Relaxed structures from a DFT study of Cu on Ga's site at the Ga core of the 90° Shockley partial in GaAs (F-43m)

They can include metastable forms and reference structures, such as a clean host or a free molecule. Learned potentials proposed many of the starting structures, and made any amorphous part.

The defect in the dipole's cell (As288CuGa287), relaxed in r2SCAN:
576
Lattice="19.6274 -19.6999 0.0151 21.968 19.6999 -0.0305 0 0 16.0337" pbc="T T T"
As 20.447 -16.818 0.016
Ga 22.729 -15.971 0.016
As 15.681 -13.544 0.015
As 22.626 -13.52 0.018
Ga 17.997 -12.713 0.018
Ga 24.903 -12.654 0.015
As 10.982 -10.271 0.02
As 17.969 -10.252 0.016
As 24.881 -10.215 0.015
Ga 13.312 -9.431 0.011
Ga 20.287 -9.428 0.016
Ga 27.182 -9.399 0.007
As 20.325 -6.97 0.016
As 27.205 -6.959 0.015
Ga 15.696 -6.151 0.013
Ga 29.516 -6.174 0.027
Ga 8.656 -6.087 0.016
Ga 22.644 -6.138 0.017
As 15.802 -3.691 0.017
As 22.765 -3.682 0.018
As 29.565 -3.727 0.021
As 8.643 -3.594 0.01
Ga 3.839 -2.878 0.011
Ga 18.163 -2.877 0.018
Ga 25.095 -2.851 0.023
As 3.473 -0.423 0.049
As 18.442 -0.427 0.043
Ga 1.124 0.427 0.011
Ga 20.798 0.416 0.033
As 35.447 2.81 -0.007
As 21.106 2.864 0.013
Ga 16.516 3.671 -0.001
Ga 23.455 3.701 0.016
Ga 37.753 3.695 -0.013
As 16.648 6.126 0.005
As 30.596 6.098 0.013
As 23.572 6.161 0.008
Ga 32.937 6.936 -0.005
Ga 18.956 6.957 0.002
Ga 25.912 6.973 0.012
As 19.006 9.413 0
As 25.958 9.443 0.002
As 12.141 9.451 -0.002
Ga 14.448 10.208 0.009
Ga 21.309 10.25 -0.004
Ga 28.29 10.268 0.008
As 14.429 12.631 0.028
As 21.288 12.709 -0.013
As 28.294 12.75 -0.007
Ga 23.592 13.536 -0.014
As 23.5 15.994 -0.023
Ga 8.229 0.615 0.128
Ga 30.587 3.611 0.053
Ga 31.886 -3.017 0.153
As 32.447 -0.629 0.561
As 34.718 -0.62 1.746
Cu 10.444 0.663 1.652
As 10.846 2.953 1.943
As 16.99 -16.824 2.012
Ga 19.288 -15.983 2.02
As 19.174 -13.531 2.02
As 26.05 -13.469 2.017
Ga 14.468 -12.759 2.019
Ga 21.473 -12.7 2.021
As 14.469 -10.276 2.017
As 21.444 -10.247 2.018
As 28.305 -10.216 2.013
Ga 30.615 -9.462 2.014
Ga 9.814 -9.424 2.028
Ga 16.799 -9.44 2.023
Ga 23.744 -9.407 2.021
As 16.84 -6.971 2.027
As 23.78 -6.958 2.018
As 30.606 -7.043 2.027
As 9.832 -6.929 2.021
Ga 19.177 -6.152 2.022
Ga 12.171 -6.085 1.986
Ga 26.087 -6.13 2.02
As 5.059 -3.679 2.019
As 19.295 -3.693 2.027
As 26.199 -3.681 2.024
As 12.211 -3.602 1.952
Ga 35.135 -3.028 1.976
Ga 7.398 -2.864 2.036
Ga 21.64 -2.857 2.021
Ga 28.523 -2.885 2.049
Ga 14.605 -2.844 1.995
As 7.049 -0.386 2.039
As 14.816 -0.387 1.969
As 21.948 -0.41 2.013
As 28.839 -0.436 2.026
Ga 17.234 0.409 1.998
Ga 24.339 0.418 1.995
Ga 39.304 0.423 1.973
Ga 4.616 0.456 2.014
As 17.624 2.847 2.001
As 4.254 2.898 2.008
As 24.622 2.869 2.005
Ga 27.012 3.649 2.025
Ga 34.151 3.561 1.996
Ga 19.961 3.684 2.004
Ga 6.497 3.8 1.981
Ga 13.108 3.77 1.985
As 20.094 6.14 2.004
As 27.08 6.126 2.008
As 34.104 6.064 1.991
As 13.234 6.202 2
Ga 29.432 6.92 2.034
Ga 15.541 6.969 2.009
Ga 22.415 6.975 2.006
Ga 8.705 7.062 1.98
As 15.573 9.406 2.019
As 22.466 9.436 2.001
As 29.459 9.414 2.011
Ga 17.865 10.235 2.003
Ga 24.786 10.261 2.001
As 17.839 12.683 1.995
As 24.773 12.726 1.992
Ga 20.125 13.521 1.99
Ga 27.094 13.551 1.995
As 20.029 15.975 1.975
Ga 22.308 16.814 1.977
As 22.006 19.274 1.985
Ga 32.915 -6.327 2.066
As 32.912 -3.927 2.135
As 31.716 2.794 2.089
Ga 31.167 0.397 2.326
As 11.261 -0.309 3.726
As 38.125 -0.433 3.922
Ga 35.722 0.39 3.859
Ga 9.898 3.882 3.936
As 20.455 -16.822 4.022
Ga 22.734 -15.973 4.03
As 15.676 -13.557 4.018
As 22.624 -13.526 4.026
Ga 17.994 -12.724 4.021
Ga 24.905 -12.681 4.03
As 10.979 -10.285 4.028
As 17.973 -10.264 4.019
As 24.874 -10.24 4.026
Ga 13.302 -9.42 4.016
Ga 20.289 -9.434 4.021
Ga 27.166 -9.418 4.019
As 20.332 -6.979 4.018
As 27.174 -6.991 4.026
As 13.326 -6.931 4.005
Ga 29.476 -6.225 4.028
Ga 8.658 -6.082 4.03
Ga 15.672 -6.118 4.022
Ga 22.647 -6.138 4.021
As 36.255 -3.765 4.013
As 22.771 -3.687 4.016
As 8.671 -3.578 4.034
As 15.749 -3.645 4.027
Ga 3.823 -2.887 4.015
Ga 18.126 -2.858 4.015
Ga 11.08 -2.76 3.992
Ga 25.096 -2.85 4.031
As 3.515 -0.422 4.014
As 18.357 -0.406 4.018
As 25.405 -0.41 4.02
Ga 1.168 0.426 3.999
Ga 20.754 0.416 3.996
Ga 13.742 0.451 4.007
As 28.147 2.815 4.048
As 35.413 2.838 3.986
As 14.205 2.884 3.975
As 21.102 2.861 3.999
As 7.61 3.058 4.034
Ga 16.532 3.68 4.008
Ga 23.457 3.688 4.005
Ga 37.744 3.681 3.979
As 16.653 6.134 4.013
As 23.572 6.152 4.003
As 9.826 6.292 4.003
Ga 32.933 6.918 4.005
Ga 12.134 7.041 4.003
Ga 18.962 6.958 4.009
Ga 25.912 6.967 4.006
As 19.007 9.411 4.004
As 25.958 9.44 4.001
As 12.131 9.463 4.012
Ga 14.446 10.209 4.033
Ga 21.309 10.248 4.004
Ga 28.291 10.264 4.009
As 21.285 12.706 3.995
As 28.295 12.749 3.999
Ga 16.696 13.489 4.005
Ga 23.588 13.529 3.993
As 23.49 15.988 3.983
Ga 18.871 16.816 3.973
As 29.523 -3.815 4.051
Ga 31.808 -3.018 4.112
Ga 27.781 0.348 4.114
Ga 7.694 0.666 4.087
Ga 30.563 3.579 4.112
As 30.592 6.076 4.061
As 14.429 12.63 4.06
As 31.495 -0.676 4.418
As 34.876 -0.475 5.943
Ga 39.285 0.413 5.936
Ga 10.813 0.64 5.86
As 16.969 -16.833 6.016
Ga 19.275 -15.998 6.024
As 19.165 -13.542 6.027
As 26.047 -13.475 6.045
Ga 14.498 -12.73 6.023
Ga 21.466 -12.71 6.032
As 14.482 -10.26 6.014
As 21.437 -10.256 6.027
As 28.307 -10.207 6.026
Ga 9.811 -9.433 6.033
Ga 16.809 -9.436 6.018
Ga 23.735 -9.411 6.026
Ga 30.617 -9.443 6.033
As 16.849 -6.973 6.008
As 23.769 -6.965 6.027
As 30.611 -7.02 6.037
As 9.823 -6.939 6.036
Ga 19.181 -6.153 6.014
Ga 12.165 -6.095 6.021
Ga 26.074 -6.133 6.028
As 5.023 -3.704 6.023
As 19.296 -3.697 6.001
As 26.179 -3.696 6.037
As 12.208 -3.602 6.018
Ga 7.344 -2.885 6.015
Ga 21.633 -2.861 6.008
Ga 35.103 -2.934 6.008
Ga 14.602 -2.789 6.05
Ga 28.466 -2.812 6.018
As 21.9 -0.412 5.984
Ga 4.569 0.442 6.029
Ga 17.212 0.421 6.04
Ga 24.241 0.425 5.992
As 4.243 2.891 6.024
As 17.652 2.858 6.009
As 24.593 2.872 6.013
As 10.937 3.04 5.989
Ga 19.983 3.682 6.005
Ga 26.972 3.683 6.025
Ga 34.21 3.653 6.028
Ga 13.257 3.789 6.013
As 20.106 6.143 6.01
As 27.06 6.149 6.018
As 34.146 6.123 6.008
As 13.255 6.218 6.006
Ga 29.411 6.941 6.039
Ga 15.564 6.984 6.024
Ga 22.425 6.97 6.009
Ga 8.697 7.068 6.012
As 15.582 9.418 6.036
As 22.468 9.431 6.006
As 29.45 9.423 6.02
Ga 17.878 10.234 6.01
Ga 24.785 10.249 6.006
As 17.852 12.677 6.001
As 24.762 12.713 5.999
Ga 20.132 13.533 5.998
Ga 27.079 13.529 6.001
As 20.035 15.99 5.983
Ga 22.318 16.824 5.988
As 22.029 19.285 5.972
Ga 32.912 -6.26 6.077
As 32.886 -3.84 6.124
As 28.988 -0.451 6.061
As 6.929 -0.414 6.094
As 14.774 -0.322 6.123
As 31.887 2.775 6.117
Ga 6.485 3.79 6.072
Ga 32.58 0.379 6.269
As 10.191 -0.455 7.896
Ga 27.64 0.359 7.884
Ga 35.977 0.385 7.907
As 20.445 -16.826 8.03
Ga 22.722 -15.983 8.045
As 15.682 -13.548 8.029
As 22.624 -13.529 8.036
Ga 17.997 -12.719 8.033
Ga 24.898 -12.657 8.04
As 10.973 -10.285 8.04
As 17.968 -10.26 8.025
As 24.879 -10.217 8.031
Ga 13.306 -9.449 8.02
Ga 20.283 -9.433 8.029
Ga 27.175 -9.389 8.025
As 13.351 -6.971 7.999
As 20.316 -6.977 8.024
As 27.2 -6.953 8.03
Ga 8.601 -6.155 8.042
Ga 15.695 -6.154 8.011
Ga 29.509 -6.166 8.037
Ga 22.629 -6.142 8.025
As 36.257 -3.785 7.995
As 15.814 -3.692 7.993
As 22.734 -3.691 8.023
As 29.55 -3.725 8.027
Ga 3.841 -2.872 8.04
Ga 10.853 -2.874 7.963
Ga 18.173 -2.872 8.008
Ga 25.047 -2.849 8.015
As 18.467 -0.424 7.973
As 25.283 -0.408 8.026
As 38.285 -0.436 7.988
Ga 1.181 0.423 8.024
Ga 20.8 0.42 7.986
As 28.111 2.814 8.021
As 35.449 2.814 8.013
As 7.638 2.93 8.043
As 21.112 2.867 8.013
As 14.356 3.017 8.03
Ga 23.455 3.696 8.016
Ga 37.757 3.695 8.005
Ga 9.873 3.844 8.028
Ga 16.642 3.763 8.025
As 30.581 6.06 8.033
As 16.71 6.194 8.027
As 23.57 6.156 8.018
As 9.839 6.263 8.002
Ga 32.918 6.918 8.011
Ga 12.143 7.027 8.016
Ga 19.006 6.998 8.019
Ga 25.904 6.966 8.024
As 12.138 9.448 8.012
As 19.03 9.443 8.017
As 25.943 9.431 8.018
Ga 14.441 10.229 8.041
Ga 28.272 10.238 8.025
Ga 21.329 10.267 8.011
As 21.298 12.723 8.003
As 28.252 12.708 8.015
Ga 16.704 13.478 8.002
Ga 23.601 13.543 8.006
As 23.506 16.002 7.995
Ga 18.88 16.8 7.997
As 8.522 -3.689 8.052
As 3.552 -0.409 8.077
Ga 7.93 0.481 8.144
Ga 30.531 3.554 8.071
As 14.418 12.661 8.069
Ga 31.859 -3.003 8.177
Ga 13.856 0.638 8.276
As 32.381 -0.613 8.613
Ga 11.676 0.648 9.447
As 34.69 -0.603 9.734
As 12.264 -3.608 9.906
As 17 -16.824 10.029
Ga 19.296 -15.987 10.04
As 19.174 -13.534 10.036
As 26.045 -13.482 10.028
Ga 14.462 -12.774 10.032
Ga 21.472 -12.705 10.039
As 14.466 -10.292 10.026
As 21.438 -10.251 10.033
As 28.302 -10.213 10.022
Ga 16.796 -9.452 10.03
Ga 30.618 -9.47 10.027
Ga 9.813 -9.421 10.048
Ga 23.735 -9.408 10.033
As 30.61 -7.053 10.026
As 16.839 -6.984 10.025
As 23.763 -6.961 10.03
As 9.835 -6.923 10.04
Ga 19.171 -6.158 10.029
Ga 12.186 -6.095 9.977
Ga 26.068 -6.135 10.026
As 19.288 -3.699 10.027
As 26.15 -3.688 10.021
Ga 35.112 -3.01 10
Ga 21.621 -2.858 10.027
Ga 28.463 -2.899 10.026
Ga 14.697 -2.829 9.989
As 15.21 -0.413 10.017
As 21.859 -0.406 10.03
As 28.677 -0.444 9.954
Ga 17.493 0.412 10.027
Ga 24.194 0.436 10.017
Ga 39.355 0.429 9.995
As 4.241 2.878 10.031
As 17.706 2.867 10.025
As 24.592 2.876 10.03
As 10.972 2.964 9.981
Ga 34.138 3.544 10.011
Ga 20.012 3.699 10.029
Ga 26.981 3.671 10.027
Ga 6.478 3.781 10.021
Ga 13.217 3.851 10.006
As 34.09 6.05 10.007
As 27.066 6.141 10.032
As 20.124 6.154 10.023
As 13.274 6.264 10.032
Ga 29.425 6.915 10.045
Ga 15.583 7.002 10.031
Ga 22.435 6.986 10.025
Ga 8.692 7.066 9.994
As 15.592 9.432 10.038
As 22.477 9.445 10.019
As 29.459 9.411 10.028
Ga 17.885 10.251 10.023
Ga 24.792 10.268 10.021
As 17.854 12.696 10.016
As 24.775 12.732 10.014
Ga 20.14 13.529 10.011
Ga 27.093 13.559 10.023
As 20.046 15.982 9.998
Ga 22.326 16.821 10.003
As 22.064 19.283 10.012
Ga 32.901 -6.279 10.113
As 5.052 -3.674 10.052
Ga 7.367 -2.805 10.093
Ga 4.686 0.437 10.105
As 31.682 2.746 10.12
As 32.861 -3.855 10.204
As 7.064 -0.341 10.255
Ga 30.962 0.367 10.352
As 11.813 -0.382 11.689
Ga 35.73 0.4 11.847
As 38.131 -0.429 11.918
As 20.455 -16.824 12.047
As 15.676 -13.553 12.034
As 22.622 -13.534 12.045
Ga 17.994 -12.722 12.036
Ga 24.9 -12.684 12.038
As 10.979 -10.286 12.045
As 17.968 -10.262 12.035
As 24.862 -10.246 12.036
Ga 13.306 -9.431 12.023
Ga 20.284 -9.433 12.036
Ga 27.152 -9.43 12.026
As 20.32 -6.977 12.035
As 27.153 -7.007 12.03
As 13.339 -6.948 12.001
Ga 29.469 -6.306 12.03
Ga 15.688 -6.146 12.029
Ga 22.635 -6.14 12.035
Ga 8.686 -6.02 12.048
As 29.45 -3.9 12.015
As 36.256 -3.757 12.02
As 15.797 -3.682 12.024
As 22.742 -3.687 12.034
Ga 18.164 -2.868 12.036
Ga 25.062 -2.859 12.029
Ga 11.206 -2.775 11.951
As 25.295 -0.407 12.025
Ga 1.207 0.428 12.048
Ga 14.1 0.394 12.01
Ga 27.621 0.388 11.959
As 35.422 2.843 11.995
As 14.275 2.873 11.984
As 21.118 2.872 12.043
As 7.58 2.998 12.028
Ga 16.571 3.687 12.018
Ga 23.459 3.708 12.036
Ga 37.755 3.688 11.992
Ga 9.834 3.864 11.98
As 16.682 6.138 12.028
As 23.58 6.17 12.033
As 9.839 6.283 11.98
Ga 32.929 6.916 12.021
Ga 18.983 6.965 12.025
Ga 25.916 6.99 12.031
Ga 12.135 7.054 12.026
As 19.021 9.417 12.022
As 12.133 9.473 12.031
As 25.968 9.461 12.025
Ga 14.449 10.21 12.047
Ga 21.32 10.254 12.023
Ga 28.303 10.288 12.024
As 21.296 12.711 12.016
As 28.321 12.779 12.018
Ga 16.703 13.495 12.021
Ga 23.598 13.538 12.018
As 23.503 15.996 12.01
Ga 18.876 16.819 11.986
Ga 22.735 -15.984 12.053
As 8.726 -3.502 12.056
Ga 3.833 -2.869 12.052
As 3.556 -0.405 12.096
As 18.478 -0.421 12.087
Ga 20.811 0.422 12.071
As 28.121 2.822 12.053
Ga 30.555 3.584 12.124
As 30.584 6.078 12.077
As 14.437 12.633 12.072
Ga 31.67 -3.036 12.207
Ga 8.156 0.622 12.327
As 31.137 -0.635 12.689
Ga 10.409 0.649 13.359
As 28.87 -0.605 13.811
As 34.823 -0.471 13.899
Ga 39.27 0.418 13.944
As 16.97 -16.828 14.033
Ga 19.276 -15.992 14.043
As 19.163 -13.538 14.045
Ga 14.503 -12.72 14.041
Ga 21.465 -12.708 14.046
As 21.431 -10.255 14.044
As 14.483 -10.25 14.034
As 28.306 -10.203 14.028
Ga 9.817 -9.418 14.048
Ga 16.812 -9.432 14.04
Ga 23.731 -9.421 14.042
As 16.849 -6.971 14.037
As 23.756 -6.975 14.042
As 9.844 -6.92 14.043
Ga 19.182 -6.152 14.042
Ga 26.063 -6.171 14.043
Ga 12.196 -6.113 14.019
As 5.067 -3.676 14.041
As 19.301 -3.696 14.044
As 26.127 -3.73 14.042
As 12.275 -3.64 14.004
Ga 28.437 -3.006 14.011
Ga 14.66 -2.858 14.042
Ga 21.641 -2.859 14.048
Ga 35.094 -2.933 14.004
As 4.254 2.891 14.048
As 17.65 2.856 14.04
As 24.594 2.882 14.045
As 10.9 2.997 13.961
Ga 19.98 3.69 14.043
Ga 26.965 3.687 14.035
Ga 34.231 3.665 14.04
Ga 6.49 3.809 14.023
Ga 13.187 3.755 13.967
As 20.106 6.146 14.036
As 34.153 6.133 14.023
As 13.249 6.194 14.012
As 27.065 6.154 14.038
Ga 15.553 6.963 14.027
Ga 22.425 6.979 14.036
Ga 8.698 7.073 13.989
As 15.585 9.397 14.041
As 22.473 9.439 14.029
As 29.456 9.44 14.035
Ga 17.876 10.226 14.023
Ga 24.793 10.264 14.029
As 17.854 12.671 14.014
As 24.78 12.728 14.021
Ga 20.132 13.529 14.013
Ga 27.101 13.558 14.019
As 20.035 15.986 13.995
Ga 22.315 16.824 14.004
As 22.005 19.284 13.982
As 26.047 -13.461 14.052
Ga 30.617 -9.448 14.053
As 30.61 -7.027 14.057
Ga 32.913 -6.278 14.082
As 32.881 -3.852 14.131
Ga 7.384 -2.794 14.061
As 14.962 -0.409 14.116
As 21.928 -0.41 14.069
Ga 4.63 0.446 14.134
Ga 17.331 0.414 14.086
Ga 24.267 0.436 14.059
As 31.903 2.805 14.128
Ga 29.414 6.958 14.055
As 6.981 -0.354 14.243
Ga 32.557 0.408 14.359
As 11.058 -0.307 15.653
Ga 35.93 0.365 15.906
As 13.349 -6.954 16.033
As 36.256 -3.787 15.991
Ga 11.019 -2.762 15.956
As 25.487 -0.411 15.992
As 38.25 -0.437 15.982
Ga 27.901 0.406 15.997
Ga 13.625 0.483 15.994
As 14.176 2.894 16.014
As 28.176 2.853 16.013
As 7.644 3.001 16.022
Ga 9.874 3.91 15.993
As 9.836 6.313 15.991
Ga 12.146 7.03 16.018
Ga 16.704 13.474 16.01
Ga 18.875 16.801 15.999
